Relaxed crystal structures

ZrSnGe2 (P63/mmc), relaxed in r2SCAN:
{"group": "P6_3/mmc", "cell": {"a": 4.358, "c": 11.584}, "sites": [["Zr", "2b", 0, 0, 0.25], ["Sn", "2a", 0, 0, 0], ["Ge", "4f", "1/3", "2/3", 0.1425]]}

ZrSnGe2 (Cmcm), relaxed in r2SCAN:
{"group": "Cmcm", "cell": {"a": 4.089, "b": 20.264, "c": 3.895}, "sites": [["Zr", "4c", 0, 0.4233, 0.25], ["Ge", "4c", 0, 0.0435, 0.25], ["Ge", "4c", 0, 0.679, 0.25], ["Sn", "4c", 0, 0.8118, 0.25]]}

ZrSnGe2 (Cmcm), relaxed in r2SCAN:
{"group": "Cmcm", "cell": {"a": 3.778, "b": 46.895, "c": 3.77}, "sites": [["Ge", "4c", 0, 0.0188, 0.25], ["Zr", "4c", 0, 0.4653, 0.25], ["Ge", "4c", 0, 0.9183, 0.25], ["Ge", "4c", 0, 0.5818, 0.25], ["Zr", "4c", 0, 0.1282, 0.25], ["Ge", "4c", 0, 0.3543, 0.25], ["Sn", "4c", 0, 0.6886, 0.25], ["Sn", "4c", 0, 0.7693, 0.25]]}

ZrSnGe2 (Pmm2), relaxed in r2SCAN:
{"group": "Pmm2", "cell": {"a": 3.862, "b": 3.82, "c": 27.77}, "sites": [["Ge", "1b", 0, 0.5, -0.0004], ["Ge", "1c", 0.5, 0, 0], ["Zr", "1a", 0, 0, 0.0779], ["Ge", "1d", 0.5, 0.5, 0.1031], ["Ge", "1c", 0.5, 0, 0.1668], ["Zr", "1b", 0, 0.5, 0.1923], ["Ge", "1a", 0, 0, 0.271], ["Ge", "1d", 0.5, 0.5, 0.2707], ["Zr", "1c", 0.5, 0, 0.3491], ["Ge", "1b", 0, 0.5, 0.3755], ["Ge", "1a", 0, 0, 0.4391], ["Zr", "1d", 0.5, 0.5, 0.4638], ["Ge", "1b", 0, 0.5, 0.543], ["Ge", "1c", 0.5, 0, 0.5433], ["Zr", "1a", 0, 0, 0.6194], ["Sn", "1d", 0.5, 0.5, 0.6593], ["Sn", "1a", 0, 0, 0.7288], ["Sn", "1d", 0.5, 0.5, 0.7826], ["Sn", "1a", 0, 0, 0.8479], ["Sn", "1d", 0.5, 0.5, 0.9209]]}

ZrSnGe2 (Cmcm), relaxed in r2SCAN:
{"group": "Cmcm", "cell": {"a": 3.808, "b": 228.406, "c": 3.774}, "sites": [["Ge", "4c", 0, 0.0038, 0.25], ["Zr", "4c", 0, 0.4929, 0.25], ["Ge", "4c", 0, 0.9833, 0.25], ["Ge", "4c", 0, 0.5167, 0.25], ["Zr", "4c", 0, 0.0263, 0.25], ["Ge", "4c", 0, 0.4705, 0.25], ["Ge", "4c", 0, 0.5372, 0.25], ["Zr", "4c", 0, 0.9596, 0.25], ["Ge", "4c", 0, 0.45, 0.25], ["Ge", "4c", 0, 0.05, 0.25], ["Zr", "4c", 0, 0.5596, 0.25], ["Ge", "4c", 0, 0.9371, 0.25], ["Ge", "4c", 0, 0.0705, 0.25], ["Zr", "4c", 0, 0.4262, 0.25], ["Ge", "4c", 0, 0.9167, 0.25], ["Ge", "4c", 0, 0.5834, 0.25], ["Zr", "4c", 0, 0.0929, 0.25], ["Ge", "4c", 0, 0.4038, 0.25], ["Ge", "4c", 0, 0.6039, 0.25], ["Zr", "4c", 0, 0.8929, 0.25], ["Ge", "4c", 0, 0.3833, 0.25], ["Ge", "4c", 0, 0.1167, 0.25], ["Zr", "4c", 0, 0.6263, 0.25], ["Ge", "4c", 0, 0.8704, 0.25], ["Ge", "4c", 0, 0.1373, 0.25], ["Zr", "4c", 0, 0.3595, 0.25], ["Ge", "4c", 0, 0.8499, 0.25], ["Ge", "4c", 0, 0.6502, 0.25], ["Zr", "4c", 0, 0.1596, 0.25], ["Ge", "4c", 0, 0.3368, 0.25], ["Sn", "4c", 0, 0.672, 0.25], ["Sn", "4c", 0, 0.8192, 0.25], ["Sn", "4c", 0, 0.6888, 0.25], ["Sn", "4c", 0, 0.803, 0.25], ["Sn", "4c", 0, 0.705, 0.25], ["Sn", "4c", 0, 0.7866, 0.25], ["Sn", "4c", 0, 0.7215, 0.25], ["Sn", "4c", 0, 0.7704, 0.25], ["Sn", "4c", 0, 0.7379, 0.25], ["Sn", "4c", 0, 0.7541, 0.25]]}

ZrSnGe2 (C2/m), relaxed in r2SCAN:
{"group": "C2/m", "cell": {"a": 116.31, "b": 3.771, "c": 7.615, "beta": 91.82}, "sites": [["Zr", "4i", 0.0998, 0, 0.0524], ["Zr", "4i", 0.1002, 0, 0.5544], ["Zr", "4i", 0.1656, 0, 0.334], ["Zr", "4i", 0.1656, 0, 0.834], ["Zr", "4i", 0.2311, 0, 0.1158], ["Zr", "4i", 0.2311, 0, 0.6159], ["Zr", "4i", 0.2967, 0, 0.3977], ["Zr", "4i", 0.2967, 0, 0.8977], ["Zr", "4i", 0.3623, 0, 0.1792], ["Zr", "4i", 0.3623, 0, 0.68], ["Sn", "4i", 0.0087, 0, 0.1508], ["Sn", "4i", 0.0248, 0, 0.472], ["Sn", "4i", 0.0425, 0, 0.181], ["Sn", "4i", 0.0584, 0, 0.873], ["Sn", "4i", 0.0751, 0, 0.5898], ["Sn", "4i", 0.4238, 0, 0.9445], ["Sn", "4i", 0.4404, 0, 0.6223], ["Sn", "4i", 0.4581, 0, 0.3311], ["Sn", "4i", 0.4744, 0, 0.0283], ["Sn", "4i", 0.4916, 0, 0.3391], ["Ge", "4i", 0.1187, 0, 0.3089], ["Ge", "4i", 0.1186, 0, 0.8125], ["Ge", "4i", 0.1439, 0, 0.0736], ["Ge", "4i", 0.1439, 0, 0.5734], ["Ge", "4i", 0.1844, 0, 0.093], ["Ge", "4i", 0.1843, 0, 0.5932], ["Ge", "4i", 0.2097, 0, 0.3554], ["Ge", "4i", 0.2097, 0, 0.8554], ["Ge", "4i", 0.25, 0, 0.375], ["Ge", "4i", 0.25, 0, 0.875], ["Ge", "4i", 0.2753, 0, 0.1373], ["Ge", "4i", 0.2753, 0, 0.6373], ["Ge", "4i", 0.3156, 0, 0.1568], ["Ge", "4i", 0.3156, 0, 0.6568], ["Ge", "4i", 0.341, 0, 0.4191], ["Ge", "4i", 0.3409, 0, 0.9192], ["Ge", "4i", 0.3811, 0, 0.4379], ["Ge", "4i", 0.3814, 0, 0.9387], ["Ge", "4i", 0.4061, 0, 0.6954], ["Ge", "4i", 0.4083, 0, 0.2093]]}

ZrSnGe2 (Imma), relaxed in r2SCAN:
{"group": "Imma", "cell": {"a": 3.829, "b": 3.778, "c": 231.287}, "sites": [["Ge", "4e", 0, 0.25, 0.0038], ["Zr", "4e", 0, 0.25, 0.507], ["Ge", "4e", 0, 0.25, 0.9836], ["Ge", "4e", 0, 0.25, 0.4836], ["Zr", "4e", 0, 0.25, 0.0259], ["Ge", "4e", 0, 0.25, 0.5291], ["Ge", "4e", 0, 0.25, 0.4634], ["Zr", "4e", 0, 0.25, 0.9602], ["Ge", "4e", 0, 0.25, 0.5493], ["Ge", "4e", 0, 0.25, 0.0493], ["Zr", "4e", 0, 0.25, 0.4413], ["Ge", "4e", 0, 0.25, 0.9381], ["Ge", "4e", 0, 0.25, 0.0695], ["Zr", "4e", 0, 0.25, 0.5727], ["Ge", "4e", 0, 0.25, 0.9179], ["Ge", "4e", 0, 0.25, 0.4179], ["Zr", "4e", 0, 0.25, 0.0916], ["Ge", "4e", 0, 0.25, 0.5948], ["Ge", "4e", 0, 0.25, 0.3976], ["Zr", "4e", 0, 0.25, 0.8945], ["Ge", "4e", 0, 0.25, 0.615], ["Ge", "4e", 0, 0.25, 0.115], ["Zr", "4e", 0, 0.25, 0.3756], ["Ge", "4e", 0, 0.25, 0.8723], ["Ge", "4e", 0, 0.25, 0.1353], ["Zr", "4e", 0, 0.25, 0.6384], ["Ge", "4e", 0, 0.25, 0.8521], ["Ge", "4e", 0, 0.25, 0.3521], ["Zr", "4e", 0, 0.25, 0.1573], ["Ge", "4e", 0, 0.25, 0.6607], ["Sn", "4e", 0, 0.25, 0.3304], ["Sn", "4e", 0, 0.25, 0.823], ["Sn", "4e", 0, 0.25, 0.6874], ["Sn", "4e", 0, 0.25, 0.1939], ["Sn", "4e", 0, 0.25, 0.2956], ["Sn", "4e", 0, 0.25, 0.7891], ["Sn", "4e", 0, 0.25, 0.7213], ["Sn", "4e", 0, 0.25, 0.2278], ["Sn", "4e", 0, 0.25, 0.2617], ["Sn", "4e", 0, 0.25, 0.7552]]}

ZrSnGe2 (P21/c), relaxed in r2SCAN:
{"group": "P2_1/c", "cell": {"a": 46.817, "b": 3.787, "c": 7.58, "beta": 90.14}, "sites": [["Zr", "4e", 0.0346, 0.25, 0.0005], ["Zr", "4e", 0.1282, 0.75, 0.2518], ["Zr", "4e", 0.1972, 0.75, 0.0026], ["Zr", "4e", 0.2908, 0.2467, 0.2538], ["Sn", "4e", 0.3507, 0.2476, 0.0052], ["Sn", "4e", 0.3971, 0.5379, 0.2574], ["Sn", "4e", 0.4378, 0.0483, 0.4521], ["Sn", "4e", 0.4794, 0.5367, 0.6529], ["Ge", "4e", 0.0187, 0.75, 0.2503], ["Ge", "4e", 0.0815, 0.25, 0.2511], ["Ge", "4e", 0.0815, 0.7501, 0.0011], ["Ge", "4e", 0.1444, 0.2499, 0.002], ["Ge", "4e", 0.182, 0.25, 0.2525], ["Ge", "4e", 0.2445, 0.2497, 0.0033], ["Ge", "4e", 0.2444, 0.7493, 0.2534], ["Ge", "4e", 0.3088, 0.7497, 0.0042]]}
